Relaxed surfaces of VSe2I2 (C2/m)

Miller indices refer to the conventional cell with roughly a = 7.1 Å, b = 12.1 Å, c = 7.3 Å, beta = 109.9°. A slab's termination, or an adsorbate's site, needn't be the most stable one. Unless it was free, the lattice is the bulk crystal's, which may come from another functional.

A (010) slab (16 I, 16 Se and 8 V atoms), relaxed in r2SCAN+rVV10:
40
Lattice="7.0653 0 0 -2.5131 6.8696 0 0 0 37.7573" pbc="T T F"
I 5.419 1.154 6.773
I -0.867 5.715 6.773
V 0 0 8.396
Se 1.91 0.764 9.808
Se 0.041 2.075 9.803
Se 4.511 4.795 9.803
Se 2.642 6.105 9.808
V 0 0 11.339
I 4.795 1.622 12.286
I -0.243 5.247 12.286
I 1.253 1.613 13.338
I 3.299 5.257 13.338
V 3.533 0 14.262
Se 5.404 0.732 15.845
Se 3.564 2.05 15.844
Se 0.989 4.819 15.844
Se -0.852 6.138 15.845
V 3.533 0 17.427
I 1.253 1.621 18.353
I 3.299 5.249 18.353
I 4.785 1.621 19.405
I -0.233 5.249 19.405
V 0 0 20.331
Se 1.871 0.732 21.912
Se 0.031 2.05 21.913
Se 4.521 4.819 21.913
Se 2.681 6.138 21.912
V 0 0 23.495
I 4.786 1.613 24.42
I -0.233 5.257 24.42
I 1.262 1.622 25.471
I 3.29 5.247 25.471
V 3.533 0 26.418
Se 5.443 0.764 27.949
Se -0.891 6.105 27.949
Se 3.574 2.075 27.954
Se 0.979 4.795 27.954
V 3.533 0 29.361
I 1.886 1.154 30.984
I 2.666 5.715 30.984

A (021) slab (24 I, 24 Se and 12 V atoms), relaxed in r2SCAN+rVV10:
60
Lattice="7.0653 0 0 2.0391 18.3243 0 0 0 26.84" pbc="T T F"
I 4.782 5.679 5.923
I 5.802 14.843 5.924
Se 3.537 2.588 7.514
Se 4.557 11.751 7.514
I 1.493 6.867 7.852
I 2.512 16.03 7.853
V 3.374 5.06 7.984
V 4.393 14.223 7.985
Se 1.609 3.391 8.437
Se 2.629 12.554 8.436
Se 5.417 4.626 9.383
Se 6.437 13.788 9.383
I 5.784 1.131 9.667
I 6.803 10.294 9.666
V 3.544 3.002 10.057
V 4.563 12.164 10.057
Se 3.601 5.559 10.402
Se 4.62 14.722 10.402
I 2.287 0.461 10.469
I 3.306 9.623 10.468
I 1.247 3.578 11.828
I 2.267 12.741 11.828
Se 0.994 7.632 12.055
Se 2.014 16.794 12.055
V 7.057 1.046 12.23
V 8.076 10.209 12.23
I 4.79 2.86 12.605
I 5.81 12.022 12.605
Se 6.218 8.601 12.946
Se 7.237 17.763 12.946
Se 1.867 0.561 13.894
Se 2.886 9.723 13.894
I 3.295 6.302 14.235
I 4.314 15.464 14.235
V 1.028 8.116 14.61
V 2.048 17.278 14.61
Se 7.091 1.53 14.785
Se 8.11 10.693 14.785
I 6.838 5.584 15.012
I 7.857 14.745 15.012
Se 4.484 3.603 16.438
I 5.798 8.701 16.371
Se 5.504 12.764 16.438
I 6.818 17.863 16.372
V 4.541 6.161 16.783
V 5.561 15.322 16.783
I 2.301 8.031 17.173
I 3.321 17.193 17.174
Se 2.668 4.537 17.457
Se 3.687 13.698 17.457
Se 6.476 5.771 18.403
Se 7.495 14.933 18.403
V 4.711 4.102 18.856
V 5.731 13.263 18.855
I 6.592 2.295 18.988
I 7.612 11.457 18.987
Se 4.548 6.574 19.326
Se 5.567 15.735 19.326
I 3.302 3.483 20.917
I 4.322 12.644 20.916

A (001) slab (16 I, 16 Se and 8 V atoms), relaxed in r2SCAN+rVV10:
40
Lattice="7.0653 0 0 0 12.125 0 0 0 25.53" pbc="T T F"
Se 7.025 0 7.278
Se 3.493 6.062 7.278
I 2.264 2.509 7.679
I 5.797 3.553 7.679
I 5.797 8.572 7.679
I 2.264 9.616 7.679
Se 5.192 0 8.602
Se 1.659 6.062 8.602
V 7.063 1.584 9.315
V 3.531 4.479 9.315
V 3.531 7.646 9.315
V 7.063 10.541 9.315
Se 1.873 0 10.04
Se 5.406 6.062 10.04
I 4.788 2.509 10.941
I 1.255 3.554 10.941
I 1.255 8.571 10.941
I 4.788 9.616 10.941
Se 0.04 0 11.366
Se 3.573 6.062 11.366
Se 4.512 0 14.164
Se 0.979 6.062 14.164
I 6.829 2.509 14.589
I 3.297 3.554 14.589
I 3.297 8.571 14.589
I 6.829 9.616 14.589
Se 2.679 0 15.49
Se 6.212 6.062 15.49
V 4.554 1.584 16.215
V 1.021 4.479 16.215
V 1.021 7.646 16.215
V 4.554 10.541 16.215
Se 6.426 0 16.928
Se 2.893 6.062 16.928
I 2.288 2.509 17.851
I 5.82 3.553 17.851
I 5.82 8.572 17.851
I 2.288 9.616 17.851
Se 4.592 0 18.252
Se 1.059 6.062 18.252

A (11-2) slab (32 I, 32 Se and 16 V atoms), relaxed in r2SCAN+rVV10:
80
Lattice="14.0333 0 0 5.849 12.1633 0 0 0 28.3789" pbc="T T F"
Se 5.71 1.325 7.364
Se 12.726 1.325 7.364
I 2.119 1.859 7.411
I 9.136 1.859 7.411
I 3.515 5.253 8.277
I 10.532 5.253 8.277
V 4.369 2.84 8.931
V 11.386 2.84 8.931
Se 6.712 3.951 8.917
Se 13.729 3.951 8.917
I 7.027 10.984 9.242
I 14.044 10.984 9.242
Se 4.913 0.355 9.264
Se 11.93 0.355 9.264
V 7.155 1.511 9.525
V 14.172 1.511 9.525
Se 8.031 7.987 10.73
Se 15.048 7.987 10.731
I 4.346 8.811 10.654
I 11.362 8.811 10.654
I 2.467 2.414 10.933
I 9.484 2.414 10.933
Se 5.843 3.29 10.909
Se 12.859 3.29 10.909
V 6.67 9.827 11.942
V 13.687 9.827 11.942
I 6.721 0.283 12.15
I 13.738 0.283 12.15
Se 8.978 10.919 12.056
Se 15.995 10.919 12.056
Se 7.109 7.433 12.723
Se 14.126 7.433 12.723
I 3.478 5.906 12.764
I 10.495 5.906 12.764
V 9.412 8.528 12.855
V 16.428 8.528 12.855
I 4.731 9.52 14.13
I 11.748 9.52 14.13
Se 8.063 10.379 14.055
Se 15.08 10.38 14.055
I 7.798 3.869 14.249
I 14.815 3.869 14.249
Se 4.466 3.01 14.324
Se 11.483 3.01 14.324
V 3.118 4.861 15.524
V 10.134 4.861 15.524
I 9.051 7.483 15.614
I 16.068 7.483 15.614
Se 5.42 5.956 15.656
Se 12.437 5.956 15.656
I 6.976 0.943 16.229
I 13.993 0.943 16.229
Se 3.552 2.471 16.323
Se 10.568 2.471 16.323
V 5.859 3.562 16.437
V 12.876 3.562 16.437
I 10.062 10.976 17.446
I 17.079 10.976 17.446
Se 6.687 10.099 17.47
Se 13.703 10.099 17.47
Se 4.498 5.403 17.648
Se 11.515 5.403 17.648
I 8.184 4.578 17.725
I 15.2 4.578 17.725
V 12.391 11.879 18.854
V 19.407 11.879 18.854
Se 1.767 0.871 19.115
Se 8.784 0.871 19.115
I 5.502 2.405 19.137
I 12.519 2.405 19.137
V 8.16 10.55 19.448
V 15.177 10.55 19.448
Se 5.817 9.438 19.462
Se 12.834 9.438 19.462
I 9.014 8.137 20.102
I 16.031 8.137 20.102
I 10.41 11.53 20.968
I 17.427 11.53 20.968
Se 6.82 12.064 21.015
Se 13.836 12.064 21.014

A (111) slab (24 I, 24 Se and 12 V atoms), relaxed in r2SCAN+rVV10:
60
Lattice="11.7872 0 0 5.7414 12.8051 0 0 0 28.5251" pbc="T T F"
I 4.008 3.591 8.001
I 6.879 9.993 8.001
Se 10.673 0.606 8.742
Se 13.544 7.009 8.742
Se 1.156 0.559 8.819
Se 4.027 6.962 8.819
I 11.909 4.059 9.475
I 14.78 10.461 9.476
V 2.735 4.978 9.843
V 5.606 11.381 9.843
V 11.834 1.531 10.882
V 14.705 7.934 10.882
I 9.024 2.348 11.176
I 11.895 8.751 11.176
I 2.772 2.469 11.282
I 5.643 8.871 11.282
Se 4.126 5.807 11.823
Se 6.997 12.21 11.823
Se 13.653 5.946 12.061
Se 16.524 12.348 12.061
Se 7.764 5.619 12.656
Se 10.028 5.603 12.674
Se 10.635 12.022 12.657
Se 12.899 12.006 12.674
I 6.132 2.697 13.432
I 9.002 9.1 13.432
I 11.721 2.759 13.459
I 14.592 9.161 13.459
V 8.918 3.582 13.762
V 11.789 9.984 13.762
V 6.044 0.173 14.764
V 8.915 6.575 14.763
I 3.241 0.995 15.066
I 8.831 1.057 15.093
I 6.112 7.398 15.066
I 11.701 7.46 15.093
Se 10.069 4.538 15.869
Se 7.805 4.553 15.851
Se 12.94 10.94 15.869
Se 10.676 10.956 15.851
Se 4.179 4.211 16.464
Se 7.05 10.614 16.464
Se 13.707 4.35 16.702
Se 16.577 10.752 16.702
I 12.19 1.286 17.243
I 15.061 7.688 17.243
I 5.938 1.406 17.35
I 8.809 7.809 17.35
V 3.128 2.223 17.643
V 5.999 8.625 17.643
V 3.311 5.179 18.682
V 6.181 11.581 18.682
I 5.924 6.098 19.05
I 8.794 12.501 19.05
Se 2.019 3.195 19.707
Se 4.89 9.598 19.707
Se 4.289 3.148 19.783
Se 7.16 9.551 19.783
I 10.954 0.163 20.524
I 13.825 6.566 20.524

A (101) slab (24 I, 24 Se and 12 V atoms), relaxed in r2SCAN+rVV10 with the first 24 atoms held:
60
Lattice="12.125 0 0 0 11.7872 0 0 0 28.951" pbc="T T F"
Se 0 4.644 11.763
Se 0 6.907 11.759
Se 6.062 1.705 13.074
Se 6.062 3.968 13.071
I 2.505 2.945 13.436
I 9.62 2.945 13.436
V 1.581 5.741 13.446
V 10.544 5.741 13.446
I 2.505 8.538 13.457
I 9.62 8.538 13.457
Se 6.062 7.514 13.822
Se 6.062 9.778 13.818
Se 0 4.576 15.133
Se 0 6.839 15.129
I 3.558 5.815 15.494
I 8.567 5.815 15.494
V 4.481 8.612 15.505
V 7.644 8.612 15.505
I 3.558 11.409 15.515
I 8.567 11.409 15.515
Se 0 0.861 15.877
Se 0 10.385 15.88
Se 6.062 7.447 17.192
Se 6.062 9.71 17.188
Se 0 1.294 7.583
Se -0.001 10.813 7.67
I 3.414 10.711 7.976
I 8.708 10.717 7.974
V 1.527 0.215 9.3
V 10.598 0.215 9.3
I 2.533 2.794 9.286
I 9.593 2.795 9.287
Se 6.063 1.686 9.737
Se 6.063 3.955 9.704
Se -0.001 10.533 10.783
Se 0.001 0.998 11.186
V 4.475 2.845 11.394
V 7.65 2.846 11.394
I 3.565 5.665 11.38
I 8.56 5.665 11.38
I 3.464 0.083 11.462
I 8.661 0.083 11.463
I 2.598 2.484 17.489
I 9.526 2.484 17.488
I 2.498 8.689 17.571
I 9.627 8.688 17.57
V 1.587 11.508 17.557
V 10.538 11.508 17.556
Se 6.062 1.568 17.765
Se 6.063 3.82 18.168
Se -0.001 0.88 19.214
Se 0 10.399 19.247
V 4.536 2.352 19.651
V 7.59 2.351 19.651
I 3.53 11.56 19.665
I 8.594 11.559 19.664
I 2.648 3.643 20.975
I 9.479 3.637 20.977
Se 6.063 3.54 21.281
Se 6.063 1.272 21.368

A (110) slab (24 I, 24 Se and 12 V atoms), relaxed in r2SCAN+rVV10:
60
Lattice="7.3148 0 0 2.4274 13.8218 0 0 0 32.6604" pbc="T T F"
I 1.26 4.735 7.331
I 2.473 11.646 7.331
Se 7.31 0.998 8.754
Se 8.524 7.909 8.754
Se 5.391 0.438 9.834
V 1.051 5.561 9.816
Se 6.604 7.349 9.834
V 2.264 12.472 9.816
I 2.31 3.034 10.441
I 3.524 9.944 10.441
I 6.184 4.009 10.623
I 7.398 10.92 10.623
Se 3.117 6.546 10.957
Se 4.33 13.457 10.957
V 7.336 1.43 11.256
V 8.549 8.341 11.256
Se 1.364 6.043 12.323
Se 2.577 12.954 12.323
I 5.043 1.409 13.093
I 6.257 8.32 13.093
I 1.096 2.331 13.75
I 2.31 9.241 13.75
Se 6.07 4.676 14.559
Se 7.284 11.587 14.559
V 6.104 2.338 15.581
V 7.318 9.248 15.581
Se 4.189 4.082 15.671
Se 5.403 10.993 15.671
I 8.411 6.688 16.162
I 9.624 13.598 16.162
I 3.792 0.764 16.498
I 5.005 7.675 16.498
Se 0.698 3.369 16.989
Se 1.912 10.28 16.989
V 6.098 5.114 17.08
V 7.312 12.025 17.08
Se 6.132 2.775 18.101
Se 7.346 9.686 18.101
I 3.791 5.121 18.91
I 5.005 12.031 18.91
I 7.159 6.042 19.567
I 8.373 12.953 19.567
Se 3.524 1.408 20.337
Se 4.737 8.319 20.337
V 4.867 6.021 21.404
V 6.08 12.932 21.404
Se 1.771 0.905 21.703
Se 2.984 7.816 21.703
I 6.018 3.442 22.038
I 7.232 10.353 22.038
I 2.577 4.418 22.219
I 3.791 11.329 22.219
Se 5.598 0.103 22.826
V 3.837 1.89 22.845
Se 6.812 7.013 22.826
V 5.05 8.801 22.845
Se 4.892 6.453 23.907
Se 6.106 13.364 23.906
I 3.628 2.716 25.33
I 4.841 9.627 25.33

A (22-1) slab (40 I, 40 Se and 20 V atoms), relaxed in r2SCAN+rVV10:
100
Lattice="14.0333 0 0 1.0266 13.8517 0 0 0 31.9596" pbc="T T F"
I 4.868 0.769 6.859
I 11.884 0.769 6.859
Se 0.985 0.718 8.377
Se 8.002 0.718 8.377
I 4.427 12.115 9.167
I 11.444 12.115 9.167
V 5.664 0.07 9.263
V 12.681 0.07 9.263
Se 1.005 11.757 9.574
Se 8.021 11.757 9.574
Se 7.127 1.94 10.083
Se 14.143 1.941 10.083
I 3.535 7.909 10.053
I 10.552 7.909 10.053
I 3.758 1.482 10.749
I 10.775 1.482 10.749
V 2.448 13.626 10.693
V 9.464 13.626 10.693
Se 6.733 7.581 11.451
Se 13.75 7.581 11.451
Se 7.222 12.726 11.472
Se 14.239 12.726 11.472
I 2.149 5.077 12.091
I 9.165 5.077 12.091
V 4.399 6.868 12.317
V 11.416 6.868 12.317
Se 5.743 4.691 12.454
Se 12.759 4.691 12.454
I 3.513 11.808 12.608
I 10.529 11.808 12.609
Se 5.868 8.677 13.245
Se 12.885 8.677 13.245
I 1.006 1.129 13.273
I 8.023 1.129 13.273
V 7.18 6.483 13.708
V 14.197 6.483 13.708
I 2.49 8.131 13.934
I 9.506 8.131 13.934
Se 4.391 0.112 14.434
Se 11.408 0.112 14.435
Se 4.954 5.511 14.43
Se 11.971 5.511 14.43
I 7.806 11.533 15.127
I 14.822 11.533 15.127
V 3.12 13.156 15.196
V 10.137 13.156 15.196
I 1.269 4.609 15.586
I 8.286 4.609 15.586
Se 4.464 11.032 15.803
Se 11.481 11.032 15.803
Se 3.481 1.267 16.156
Se 10.498 1.267 16.156
I 6.677 7.689 16.373
I 13.693 7.689 16.374
I 0.14 0.766 16.833
I 7.156 0.766 16.833
V 5.852 12.995 16.764
V 12.869 12.995 16.764
Se 2.991 6.788 17.53
Se 10.008 6.788 17.53
Se 3.555 12.186 17.525
Se 10.571 12.187 17.525
I 5.456 4.168 18.026
I 12.473 4.168 18.026
V 0.765 5.815 18.251
V 7.782 5.815 18.251
Se 2.077 3.622 18.715
Se 9.094 3.622 18.715
I 6.94 11.17 18.686
I 13.956 11.17 18.686
I 4.433 0.491 19.351
I 11.45 0.491 19.351
Se 2.203 7.608 19.506
Se 9.219 7.608 19.506
V 3.546 5.431 19.643
V 10.563 5.431 19.643
I 5.797 7.222 19.868
I 12.813 7.222 19.868
Se 1.212 4.718 20.509
Se 8.229 4.718 20.509
Se 1.75 13.424 20.488
Se 8.767 13.424 20.488
I 4.187 10.817 21.211
I 11.204 10.817 21.21
V 6.524 12.525 21.267
V 13.541 12.525 21.267
I 4.411 4.39 21.907
I 11.427 4.389 21.907
Se 0.819 10.358 21.877
Se 7.836 10.358 21.877
Se 6.941 0.542 22.386
Se 13.958 0.542 22.386
V 2.281 12.229 22.696
V 9.298 12.229 22.696
I 3.519 0.184 22.793
I 10.535 0.183 22.793
Se 6.961 11.581 23.582
Se 13.977 11.581 23.582
I 3.078 11.53 25.101
I 10.094 11.53 25.101

A (11-1) slab (24 I, 24 Se and 12 V atoms), relaxed in r2SCAN+rVV10:
60
Lattice="8.241 0 0 -3.9028 13.4797 0 0 0 28.533" pbc="T T F"
I 4.638 3.953 6.809
I 2.687 10.692 6.809
I 0.075 3.58 7.607
I -1.877 10.32 7.607
Se 1.503 0.426 7.821
Se -0.448 7.166 7.82
Se 6.539 0.533 7.956
Se 4.587 7.273 7.956
V 6.173 5.293 8.486
V 4.221 12.032 8.486
V -0.038 1.477 9.641
V -1.989 8.217 9.641
Se -0.263 6.381 9.95
Se -2.214 13.121 9.949
Se 4.489 6.34 10.025
Se 2.538 13.08 10.025
I 6.153 3.306 10.464
I 4.202 10.046 10.464
I 2.045 3.176 10.638
I 0.093 9.916 10.638
I -0.049 1.011 12.552
I -2 7.75 12.552
I 4.007 0.912 12.859
I 2.056 7.652 12.859
Se 0.322 4.667 13.203
Se -1.629 11.406 13.203
Se 3.686 4.651 13.293
Se 1.735 11.39 13.293
V 1.964 2.747 13.572
V 0.012 9.487 13.572
V 1.939 5.586 14.961
V -0.012 12.326 14.961
Se 0.217 3.683 15.24
Se -1.735 10.422 15.24
Se 3.581 3.667 15.33
Se 1.629 10.406 15.33
I 1.847 0.681 15.674
I -0.105 7.421 15.674
I 5.903 0.583 15.981
I 3.951 7.323 15.981
I 1.858 5.157 17.895
I -0.093 11.897 17.895
I 5.99 5.027 18.069
I 4.039 11.767 18.069
Se 7.655 1.993 18.508
Se 5.703 8.733 18.508
Se 4.165 1.952 18.584
Se 2.214 8.692 18.583
V 5.892 0.116 18.892
V 3.94 6.856 18.892
V 5.971 3.041 20.047
V 4.02 9.78 20.047
Se 7.556 1.06 20.577
Se 5.605 7.8 20.577
Se 4.351 1.167 20.712
Se 2.399 7.907 20.713
I 3.828 4.753 20.926
I 1.877 11.493 20.926
I -0.735 4.381 21.724
I -2.687 11.12 21.724

A (100) slab (16 I, 16 Se and 8 V atoms), relaxed in r2SCAN+rVV10:
40
Lattice="7.3148 0 0 0 12.125 0 0 0 28.5313" pbc="T T F"
Se 7.183 0.001 7.357
I 0.07 3.43 7.578
I 0.071 8.697 7.578
Se 5.252 0.001 8.555
V 7.109 1.525 9.379
V 7.109 10.601 9.379
Se 1.838 0.001 9.779
Se 6.178 6.063 10.556
I 4.979 2.525 10.832
I 4.979 9.601 10.832
I 1.136 3.438 11.104
I 1.136 8.688 11.105
Se 0.203 0.001 11.38
Se 4.285 6.063 11.807
V 6.158 4.475 12.583
V 6.158 7.651 12.584
Se 0.759 6.063 13.316
Se 4.789 0 13.945
I 3.832 3.604 14.184
I 3.832 8.521 14.184
I 7.157 2.459 14.347
I 7.157 9.666 14.348
Se 6.199 6.063 14.586
Se 2.914 0 15.215
V 4.831 1.588 15.948
V 4.831 10.537 15.948
Se 6.703 0 16.725
Se 3.471 6.062 17.152
I 2.538 2.624 17.427
I 2.538 9.499 17.427
I 6.009 3.537 17.699
I 6.009 8.586 17.699
Se 4.811 0 17.975
Se 1.835 6.062 18.753
V 3.88 4.537 19.152
V 3.88 7.586 19.152
Se 5.737 6.062 19.976
I 3.603 2.633 20.953
I 3.603 9.491 20.953
Se 3.806 6.062 21.174

A (20-1) slab (32 I, 32 Se and 16 V atoms), relaxed in r2SCAN+rVV10 with the first 36 atoms held:
80
Lattice="12.125 0 0 0 13.8897 0 0 0 32.0294" pbc="T T F"
Se 6.062 1.515 12.786
Se 0 8.46 12.786
I 3.558 4.638 13.523
I 8.567 4.638 13.523
I 2.505 11.583 13.523
I 9.62 11.583 13.523
Se 0 5.431 14.266
Se 6.062 6.903 14.269
Se 6.062 12.376 14.266
Se 0 13.848 14.269
I 3.558 0.751 15.013
I 8.567 0.751 15.013
I 2.505 7.696 15.013
I 9.62 7.696 15.013
Se 6.062 3.874 15.749
Se 0 10.819 15.749
V 4.481 5.908 16.015
V 7.644 5.908 16.015
V 1.581 12.852 16.015
V 10.544 12.852 16.015
Se 0 0.996 16.28
Se 6.062 7.941 16.28
I 2.505 4.12 17.017
I 9.62 4.12 17.017
I 3.558 11.064 17.017
I 8.567 11.064 17.017
Se 6.062 4.912 17.761
Se 0 6.384 17.763
Se 0 11.857 17.761
Se 6.062 13.329 17.763
I 2.505 0.232 18.507
I 9.62 0.232 18.507
I 3.558 7.177 18.507
I 8.567 7.177 18.507
Se 0 3.356 19.244
Se 6.062 10.301 19.244
Se 0 1.081 7.438
I 3.433 0.869 7.564
I 8.692 0.867 7.562
Se 0 12.079 8.615
V 1.527 0.172 9.245
V 10.598 0.172 9.245
Se 0 2.195 9.419
I 3.464 12.056 10.087
I 8.661 12.056 10.087
Se 6.062 0.474 10.763
Se 0 7.357 10.802
Se 0 12.739 10.802
I 3.492 7.537 11.111
I 8.635 7.537 11.11
I 2.522 1.342 11.544
I 9.603 1.342 11.543
Se 0 4.518 12.165
Se 6.062 11.346 12.248
V 4.479 13.371 12.521
V 7.646 13.371 12.521
V 1.589 6.528 12.634
V 10.536 6.528 12.634
V 4.473 12.232 19.395
V 7.652 12.232 19.395
V 1.584 5.389 19.509
V 10.542 5.389 19.509
Se 0 7.414 19.782
Se 6.062 0.352 19.865
I 3.541 3.528 20.486
I 8.585 3.528 20.486
I 2.571 11.223 20.918
I 9.553 11.223 20.919
Se 6.063 6.021 21.227
Se 6.062 11.403 21.227
Se 0 4.396 21.266
I 2.598 6.704 21.942
I 9.527 6.704 21.942
Se 6.063 2.676 22.61
V 4.536 4.698 22.784
V 7.59 4.698 22.784
Se 6.062 6.681 23.415
I 2.629 4.001 24.466
I 9.495 4.003 24.467
Se 6.063 3.79 24.591
